Relaxed structures: amorphous Zr53Cu20Ni16Ta11

A learned potential made each cell by melting and quenching, and DFT then relaxed it at 0 K.

A cell of the glass, with its volume free (Cu19Ni16Ta11Zr52), relaxed in r2SCAN:
98
Lattice="12.1387 0 0 0 12.1387 0 0 0 12.1387" pbc="T T T"
Ni 5.139 7.442 0.109
Zr 1.478 10.189 0.125
Zr 3.993 12.118 0.091
Ta 9.255 5.612 0.248
Zr 7.732 8.048 0.33
Ta 10.979 7.992 0.304
Ta 1.717 4.144 0.488
Zr 8.501 2.54 0.71
Zr 6.538 10.634 0.725
Cu 11.321 11.139 1.016
Zr 1.281 1.185 1.154
Cu 8.92 12.066 1.319
Zr 11.179 3.278 1.443
Zr 3.931 9.204 1.673
Ni 9.399 9.642 1.667
Ni 6.979 6.054 1.844
Zr 12.03 6.036 1.924
Zr 3.855 2.67 2.001
Zr 4.078 5.927 2.047
Cu 1.666 8.068 2.134
Cu 6.4 3.639 2.318
Zr 6.433 0.916 2.437
Ni 8.8 4.604 2.569
Ni 1.248 11.168 2.702
Ta 3.738 11.96 2.87
Zr 9.263 7.293 2.981
Zr 10.896 0.553 3.136
Zr 11.746 9.27 3.073
Zr 6.264 8.151 3.226
Ta 1.218 3.658 3.379
Zr 8.166 10.758 3.558
Cu 5.52 10.589 3.965
Ta 1.968 1.127 4.209
Zr 8.42 2.451 4.166
Cu 3.544 4.548 4.215
Ta 10.6 4.52 4.26
Zr 6.727 5.338 4.359
Zr 1.761 6.601 4.453
Zr 2.626 9.654 4.522
Cu 4.382 6.94 4.744
Cu 11.295 6.958 4.652
Zr 4.92 2.451 4.925
Cu 6.689 0.378 5.047
Ni 7.645 8.216 5.318
Ta 9.859 9.526 5.258
Ta 0.066 11.214 5.347
Zr 11.773 2.066 5.681
Cu 5.158 8.982 5.731
Cu 2.192 3.23 5.96
Zr 9.418 0.199 6.117
Zr 4.276 11.776 6.255
Zr 9.372 6.65 6.439
Zr 0.122 8.435 6.638
Ni 1.842 0.589 6.701
Zr 9.426 3.555 6.767
Cu 6.94 4.481 6.759
Zr 0.267 5.018 6.754
Zr 3.976 5.202 6.803
Zr 7.077 10.443 6.797
Ta 3.104 7.917 6.989
Cu 2.011 10.309 7.241
Zr 6.89 1.738 7.325
Zr 6.424 7.115 7.416
Zr 3.622 2.095 7.924
Ni 0.937 2.422 8.049
Zr 9.706 9.715 8.003
Zr 11.965 11.88 8.142
Cu 4.603 9.727 8.211
Ni 11.086 6.568 8.362
Ni 11.171 3.875 8.739
Cu 1.455 6.818 8.657
Ni 8.119 11.796 8.798
Zr 5.502 4.124 9.042
Zr 9.734 1.513 9.342
Ni 2.479 8.964 9.334
Zr 2.235 4.491 9.415
Zr 8.624 4.764 9.404
Zr 2.545 11.712 9.521
Zr 5.632 0.121 9.567
Zr 4.408 6.899 9.6
Zr 0.032 8.865 9.79
Zr 6.871 9.38 9.853
Zr 9.394 7.548 9.991
Cu 7.311 2.462 10.13
Ni 6.983 6.597 10.232
Zr 0.383 2.255 10.526
Zr 11.736 5.519 10.801
Cu 12.051 11.727 10.795
Ta 4.205 9.587 10.932
Zr 3.642 2.532 11.023
Ni 10.146 3.426 11.091
Zr 9.623 10.496 11.159
Cu 7.809 0.334 11.254
Ni 3.846 5.174 11.612
Zr 2.095 7.233 11.716
Zr 6.29 4.761 11.898
Ni 10.56 1.106 12.019
Cu 5.989 1.898 12.11

A cell of the glass, with its volume free (Cu21Ni16Ta11Zr54), relaxed in r2SCAN:
102
Lattice="12.2842 0 0 0 12.2842 0 0 0 12.2842" pbc="T T T"
Zr 2.309 7.618 0.1
Zr 11.283 8.015 0.187
Zr 0.127 2.087 0.299
Zr 6.503 1.38 0.404
Zr 8.947 3.397 0.538
Ni 9.311 10.539 0.561
Zr 11.87 4.887 0.666
Cu 2.036 10.052 0.943
Zr 11.838 11.075 1.14
Ta 9.262 6.137 1.255
Zr 4.258 11.809 1.268
Zr 4.307 5.804 1.475
Cu 4.327 8.95 1.591
Cu 1.953 3.645 1.731
Zr 6.847 10.435 1.819
Cu 2.043 1.134 1.944
Ni 1.45 6.119 1.943
Ta 6.66 7.513 1.864
Zr 4.379 2.666 2.092
Cu 10.454 1.993 2.158
Ni 0.429 8.658 2.16
Zr 6.967 4.566 2.546
Zr 9.411 8.808 2.626
Ni 7.798 2.033 2.881
Zr 9.352 12.061 2.904
Ni 9.856 4.208 3.041
Cu 12.203 0.529 3.216
Zr 2.142 11.075 3.377
Zr 11.605 6.624 3.471
Zr 0.066 3.291 3.646
Zr 2.482 8.085 3.571
Zr 5.746 0.436 3.747
Cu 8.7 6.292 3.846
Zr 2.654 4.927 3.981
Ta 4.869 9.826 4.14
Ni 7.131 8.095 4.276
Zr 11.61 9.837 4.276
Zr 5.038 6.551 4.41
Zr 2.787 1.742 4.574
Cu 8.112 3.54 4.826
Zr 7.723 10.44 4.822
Zr 10.176 1.879 4.974
Zr 5.306 3.366 5.039
Ta 10.355 4.944 5.503
Cu 0.658 5.178 5.636
Ni 9.918 11.366 5.655
Cu 3.328 11.557 5.704
Ni 1.437 9.571 5.82
Zr 0.448 12.265 5.79
Cu 12.12 7.52 6.041
Zr 9.389 8.025 5.96
Zr 7.554 1.005 6.081
Zr 7.397 5.642 6.26
Ni 3.816 9.305 6.401
Ni 5.734 11.144 6.354
Zr 2.618 7.032 6.488
Zr 6.012 8.264 6.726
Zr 12.078 2.741 6.991
Zr 2.763 3.789 7.008
Cu 4.84 5.452 7.132
Zr 4.655 1.147 7.188
Ni 2.109 1.124 7.284
Ni 6.392 3.262 7.412
Zr 11.43 9.982 7.435
Zr 9.049 3.354 7.641
Ta 10.025 0.532 7.703
Cu 9.551 6.103 7.895
Zr 8.186 10.599 7.877
Zr 0.003 5.524 8.176
Cu 0.885 8.175 8.214
Zr 2.437 10.881 8.192
Cu 0.163 0.107 8.624
Zr 5.366 10.208 8.773
Cu 7.409 5.092 8.972
Cu 5.542 6.651 9.069
Ni 2.582 5.229 9.195
Zr 7.795 7.92 9.198
Zr 7.397 0.995 9.271
Zr 3.235 7.873 9.373
Ta 10.769 8.047 9.41
Zr 4.927 3.721 9.477
Zr 1.709 2.226 9.589
Zr 10.703 2.43 10.01
Zr 4.413 0.635 10.24
Zr 10.139 10.759 10.234
Ni 0.28 4.227 10.397
Cu 7.755 3.273 10.495
Cu 0.595 6.692 10.534
Zr 0.72 9.71 10.532
Zr 9.856 5.706 10.573
Ni 11.941 0.194 10.917
Cu 4.318 5.967 11.009
Ta 3.606 10.15 11.063
Zr 6.899 10.928 11.168
Ta 5.545 8.31 11.544
Ta 2.432 4.47 11.631
Zr 6.944 5.768 11.722
Ta 1.958 12.258 11.739
Ta 8.442 8.32 11.961
Zr 9.34 0.63 12.066
Ni 3.219 2.124 12.092
Cu 5.326 3.717 12.099

A cell of the glass, with its volume free (Cu19Ni16Ta11Zr52), relaxed in r2SCAN:
98
Lattice="12.1259 0 0 0 12.1259 0 0 0 12.1259" pbc="T T T"
Zr 8.193 7.151 0.038
Ni 5.993 5.294 0.099
Zr 1.036 1.407 0.494
Zr 5.747 8.768 0.47
Zr 8.602 4.319 0.565
Zr 9.774 1.183 0.661
Zr 8.636 10.259 0.714
Zr 3.454 3.629 0.786
Ta 11.055 6.304 0.912
Cu 3.128 8.494 0.985
Ni 4.493 10.934 1.106
Ta 0.523 8.644 1.325
Zr 6.199 2.788 1.521
Ta 11.465 11.103 1.546
Cu 3.635 1.364 2.046
Zr 1.859 5.879 2.06
Zr 4.849 6.286 2.198
Zr 2.256 11.189 2.236
Zr 11.505 3.677 2.368
Ta 10.088 8.499 2.361
Cu 6.629 10.555 2.394
Cu 7.776 0.59 2.451
Ni 7.004 5.018 2.558
Cu 1.834 2.692 2.854
Cu 8.66 2.897 2.898
Cu 10 0.917 3.341
Zr 7.338 8.037 3.4
Cu 2.137 8.36 3.431
Zr 9.313 5.689 3.464
Zr 5.31 0.356 3.611
Zr 4.551 9.234 3.619
Ta 9.103 10.704 3.818
Zr 4.184 3.668 3.975
Zr 11.983 6.87 3.992
Zr 0.264 0.875 4.108
Zr 0.06 9.943 4.169
Ni 5.871 6.099 4.592
Ni 2.732 10.987 4.679
Ni 6.71 10.172 4.844
Zr 7.075 3.8 4.88
Zr 0.933 4.055 5.025
Ta 2.852 1.287 5.135
Zr 3.329 6.428 5.073
Zr 10.158 2.922 5.228
Zr 7.712 0.765 5.308
Ta 9.723 8.494 5.355
Ni 5.159 1.955 5.808
Cu 7.997 6.302 5.897
Cu 2.935 8.967 6.027
Ta 10.567 11.466 6.103
Zr 5.889 7.965 6.473
Zr 4.788 11.088 6.464
Zr 10.702 5.861 6.647
Ni 1.212 6.306 6.572
Cu 2.832 4.14 6.763
Zr 0.284 8.694 6.836
Zr 1.571 11.462 7.027
Zr 0.454 1.942 7.138
Zr 7.916 10.34 7.123
Zr 5.378 4.896 7.199
Ni 6.626 2.463 7.629
Zr 9.167 1.364 7.677
Ni 10.696 3.577 7.917
Zr 8.206 4.414 7.855
Zr 3.686 1.853 8.013
Zr 3.267 7.085 8.108
Cu 10.266 9.639 8.204
Zr 8.663 7.46 8.479
Ni 11.482 11.937 8.45
Zr 0.896 4.801 8.645
Cu 2.565 9.514 8.573
Ni 5.402 9.475 8.605
Ni 11.381 7.43 8.711
Zr 6.368 0.212 8.957
Cu 3.701 11.516 9.043
Cu 3.655 4.659 9.141
Cu 0.307 9.939 9.341
Ni 1.515 0.426 9.738
Zr 5.943 6.859 9.793
Zr 11.462 2.074 10.02
Zr 9.261 11.644 9.972
Zr 10.31 5.43 10.193
Ta 7.461 9.447 10.236
Zr 8.363 2.358 10.297
Ta 2.327 2.798 10.34
Ni 7.695 5.11 10.284
Zr 5.627 3.368 10.406
Cu 3.803 8.518 10.43
Zr 1.026 7.423 10.537
Cu 5.022 10.568 10.791
Zr 10.598 8.787 11.111
Cu 11.696 11.608 11.114
Zr 3.484 6.056 11.418
Zr 2.051 10.492 11.376
Zr 3.969 0.849 11.504
Ta 0.791 4.594 11.697
Zr 6.796 0.173 12.038
Ni 10.821 3.406 12.044

A cell of the glass, with its volume free (Cu21Ni16Ta11Zr54), relaxed in r2SCAN:
102
Lattice="12.3032 0 0 0 12.3032 0 0 0 12.3032" pbc="T T T"
Zr 1.098 1.091 0.188
Ni 2.619 3.325 0.199
Zr 0.428 4.477 0.179
Ni 10.587 5.974 0.247
Zr 10.539 8.548 0.295
Cu 5.132 3.19 0.359
Zr 8.075 5.583 0.534
Ta 2.903 10.965 0.473
Ta 10.218 11.512 0.493
Zr 10.553 2.324 0.621
Ta 7.81 9.914 0.9
Zr 5.715 12.188 0.864
Ni 0.519 7.164 0.995
Ni 5.169 9.752 1.09
Ta 0.379 10.314 1.41
Cu 8.479 3.395 2.084
Zr 3.107 5.117 2.071
Zr 5.532 7.477 2.067
Zr 3.606 1.9 2.173
Cu 6.328 2.272 2.248
Zr 2.502 8.358 2.28
Zr 8.424 0.472 2.432
Cu 11.449 0.321 2.47
Cu 1.549 0.162 2.628
Ta 6.116 4.732 2.597
Zr 10.746 5.066 2.571
Zr 0.56 2.838 2.804
Zr 8.387 7.577 2.757
Ni 0.877 5.723 3.185
Zr 9.838 10.161 3.216
Zr 11.961 7.971 3.272
Cu 10.254 2.438 3.381
Ta 6.659 10.332 3.377
Zr 3.652 11.023 3.543
Ni 8.518 5.141 3.775
Ta 5.764 0.678 4.109
Cu 3.86 6.307 4.302
Zr 0.7 10.593 4.409
Cu 5.143 8.517 4.605
Cu 2.138 4.257 4.654
Zr 7.87 2.876 4.806
Zr 4.665 3.373 4.821
Zr 10.922 0.52 5.035
Zr 1.996 1.455 4.968
Zr 6.483 6.184 5.152
Ta 8.085 11.992 5.164
Zr 10.018 6.933 5.285
Zr 11.007 3.825 5.626
Zr 2.653 8.451 5.619
Ta 0.636 6.225 5.737
Zr 7.957 8.946 5.774
Ni 10.197 10.392 5.932
Ni 4.038 0.561 5.957
Zr 5.41 10.749 6.249
Ni 8.648 5.04 6.263
Zr 11.973 8.775 6.802
Ni 9.498 1.238 6.984
Cu 0.236 1.38 6.986
Zr 6.318 1.441 7.006
Ni 6.285 4.204 7.008
Zr 2.026 11.413 7.012
Zr 3.833 5.306 7.09
Zr 1.228 3.919 7.297
Zr 5.183 8.046 7.557
Zr 8.161 11.243 7.813
Zr 3.453 2.074 7.987
Ni 9.53 8.719 7.959
Zr 8.624 3.294 8.108
Zr 10.99 5.986 8.056
Zr 11.214 11.515 8.089
Zr 7.939 6.658 8.154
Ni 11.09 2.932 8.316
Zr 1.656 6.994 8.475
Cu 3.205 9.452 8.472
Cu 4.483 11.849 8.487
Ni 6.939 9.275 8.825
Cu 0.914 9.8 8.893
Cu 5.552 5.937 9.138
Zr 5.926 3.406 9.534
Cu 11.35 8.596 9.638
Zr 0.691 1.735 9.653
Cu 0.235 4.483 9.706
Zr 6.706 0.304 9.892
Cu 3.842 7.374 9.942
Zr 2.912 4.263 10.012
Zr 9.886 0.949 10.086
Ta 2.345 11.607 10.125
Zr 9.098 10.145 10.341
Ni 7.583 5.225 10.394
Cu 9.57 7.036 10.417
Zr 10.003 4.25 10.634
Zr 4.885 10.055 10.631
Cu 12.147 6.604 10.8
Zr 4.024 1.421 11.029
Ta 12.063 11.101 11.014
Zr 6.987 7.876 11.083
Zr 1.536 8.73 11.343
Zr 5.066 5.585 11.836
Cu 2.376 6.233 11.841
Zr 7.612 2.507 11.979
Ni 8.087 12.294 11.958
Cu 4.012 8.057 12.237

A cell of the glass, with its volume free (Cu19Ni16Ta11Zr52), relaxed in r2SCAN:
98
Lattice="12.169 0 0 0 12.169 0 0 0 12.169" pbc="T T T"
Zr 2.338 3.426 0.044
Ta 8.9 7.347 0.041
Zr 11.496 1.949 0.326
Ta 8.288 2.133 0.264
Ni 1.772 0.692 0.644
Cu 12.009 10.986 0.558
Ni 9.721 12.117 0.555
Zr 4.097 8.248 0.741
Ta 7.018 8.927 1.008
Ni 11.132 6.946 1.118
Zr 4.718 0.882 1.18
Zr 6.435 5.927 1.198
Zr 9.599 4.57 1.284
Ta 0.353 4.93 1.506
Zr 9.963 9.504 1.744
Cu 4.456 3.727 1.809
Zr 0.944 8.571 1.966
Zr 7.616 11.787 1.997
Cu 5.135 10.331 2.243
Zr 3.075 5.855 2.404
Zr 2.413 11.242 2.503
Zr 6.749 2.863 2.73
Ta 9.38 1.93 2.782
Zr 11.263 11.969 2.917
Zr 2.412 2.089 2.963
Cu 5.723 7.838 3.106
Zr 8.369 7.207 3.165
Cu 3.415 8.758 3.27
Zr 11.805 2.918 3.44
Ni 7.394 9.663 3.558
Zr 11.176 6.693 3.743
Cu 6.416 5.397 3.96
Zr 5.175 0.121 4.078
Cu 0.184 9.794 4.204
Cu 1.714 7.632 4.391
Ni 8.804 11.825 4.394
Zr 8.951 4.247 4.458
Zr 4.312 3.474 4.644
Zr 1.46 5.03 4.737
Cu 5.094 9.487 4.767
Cu 0.779 0.205 4.854
Zr 9.818 9.454 5.118
Zr 4.384 6.73 5.203
Cu 3 0.638 5.288
Zr 10.47 1.334 5.613
Ni 7.005 7.847 5.582
Zr 7.328 1.555 5.687
Zr 2.495 10.109 5.681
Ni 11.203 4.115 5.924
Zr 7.128 10.524 6
Ta 1.427 2.532 6.146
Zr 0.025 7.975 6.38
Zr 9.359 6.49 6.49
Ni 4.649 11.309 6.49
Zr 6.422 4.441 6.687
Ta 11.798 11.007 6.814
Cu 9.054 3.279 6.953
Ta 3.33 4.429 6.961
Zr 4.544 1.628 7.224
Cu 2.545 7.162 7.173
Zr 4.894 8.823 7.636
Zr 0.6 5.067 7.695
Ni 4.882 6.297 7.834
Ni 7.08 6.748 7.808
Zr 1.825 0.209 7.963
Zr 9.129 11.891 7.982
Ta 10.342 9.207 8.257
Ni 10.319 4.593 8.409
Ta 7.734 8.972 8.408
Zr 11.258 2.207 8.609
Zr 1.37 9.394 8.575
Zr 6.258 11.519 8.69
Cu 11.216 6.872 8.763
Zr 7.614 2.514 9.045
Cu 3.659 10.766 9.017
Zr 2.075 2.921 9.106
Cu 4.789 3.406 9.052
Cu 6.35 5.098 9.512
Ni 1.242 7.082 9.52
Zr 8.851 6.151 9.627
Zr 3.413 5.767 9.693
Zr 11.616 11.413 10.041
Ni 3.469 8.402 10.138
Cu 9.473 0.911 10.443
Zr 3.747 0.912 10.565
Ni 0.919 1.298 10.565
Cu 9.669 3.432 10.612
Zr 6.159 7.583 10.604
Zr 11.77 4.879 10.846
Zr 8.673 10.233 10.976
Zr 11.557 8.421 11.117
Ta 6.769 0.555 11.188
Zr 5.244 10.429 11.323
Ni 7.808 4.747 11.533
Zr 2.06 10.347 11.498
Zr 5.621 3.381 11.553
Zr 1.795 6.725 11.982
Ni 4.204 5.536 12.16

A cell of the glass, with its volume free (Cu21Ni16Ta11Zr54), relaxed in r2SCAN:
102
Lattice="12.3082 0 0 0 12.3082 0 0 0 12.3082" pbc="T T T"
Zr 5.391 4.058 0.113
Ta 0.137 4.949 0.193
Zr 2.522 8.796 0.217
Cu 3.434 11.295 0.257
Ta 8.015 11.888 0.287
Cu 2.275 1.115 0.45
Zr 8.323 2.742 0.534
Zr 11.458 8.547 0.54
Zr 5.272 0.957 0.686
Zr 11.804 1.924 0.974
Ta 2.402 3.566 1.169
Ni 10.342 4.222 1.159
Ta 10.329 11.029 1.497
Zr 5.808 10.216 1.583
Zr 5.129 7.318 1.715
Zr 0.894 11.248 1.729
Zr 7.699 5.411 1.884
Zr 2.044 6.305 2.135
Zr 8.529 8.413 2.116
Cu 9.414 0.922 2.308
Ni 4.507 4.965 2.307
Ni 7.113 0.562 2.433
Cu 0.733 8.556 2.547
Cu 3.341 12.241 2.495
Ni 4.038 2.303 2.596
Zr 10.891 6.323 2.823
Cu 1.62 1.569 2.967
Zr 6.444 2.959 3.155
Zr 3.217 9.512 3.231
Zr 0.289 3.914 3.252
Zr 9.692 3.33 3.356
Zr 8.256 10.927 3.684
Zr 11.477 0.287 3.969
Zr 10.824 9.229 3.957
Zr 5.386 12.122 4.139
Ni 3.72 7.02 4.204
Zr 3.021 4.13 4.275
Ta 8.404 6.72 4.406
Ni 0.939 9.993 4.428
Zr 5.73 5.538 4.654
Zr 5.842 8.852 4.701
Zr 1.099 7.13 4.895
Ta 8.335 1.273 4.968
Ni 3.639 1.683 4.995
Zr 2.073 12.038 5.113
Cu 10.717 4.955 5.159
Ni 1.055 2.183 5.369
Ni 8.664 8.996 5.416
Ta 8.162 4.072 5.713
Ta 5.836 2.461 5.872
Zr 10.842 2.382 6.269
Ta 3.119 9.32 6.277
Zr 0.767 4.539 6.444
Zr 10.008 11.596 6.49
Zr 10.54 7.008 6.627
Zr 7.253 10.891 6.699
Cu 3.62 3.633 6.841
Zr 0.128 9.471 6.76
Cu 0.152 0.192 6.906
Zr 3.823 6.425 7.001
Zr 7.237 7.078 6.955
Zr 4.412 12.118 6.995
Ni 5.734 4.685 7.247
Cu 0.866 7.012 7.548
Cu 9.476 9.242 7.742
Zr 8.268 1.531 7.836
Cu 10.114 4.498 7.761
Zr 2.089 1.822 7.908
Cu 5.491 2.058 8.323
Zr 4.994 9.333 8.399
Zr 2.068 11.009 8.4
Cu 12.158 3.23 8.581
Cu 2.075 5.027 8.723
Zr 7.584 4.126 8.797
Cu 11.576 11.044 8.843
Cu 6.312 12.164 8.825
Cu 10.961 1.091 8.891
Cu 7.444 9.044 9.09
Zr 8.974 6.766 9.28
Zr 2.363 7.994 9.355
Zr 4.275 3.83 9.609
Ta 11.919 5.695 9.558
Zr 8.94 11.312 9.616
Zr 11.262 8.554 9.748
Zr 5.79 6.47 9.877
Zr 3.775 0.716 10.247
Ni 3.394 10.23 10.434
Zr 10.32 3.383 10.501
Ta 6.902 1.661 10.653
Zr 1.397 3.068 10.745
Zr 0.537 0.087 10.898
Ni 0.831 9.839 10.865
Zr 5.92 10.924 10.993
Ni 7.599 4.74 11.239
Cu 9.964 0.869 11.397
Ni 0.699 7.151 11.38
Cu 4.934 8.422 11.415
Ni 10.827 10.804 11.414
Zr 3.012 5.857 11.587
Zr 8.387 9.024 11.613
Zr 9.738 6.172 11.883
Ni 6.976 6.957 12.186
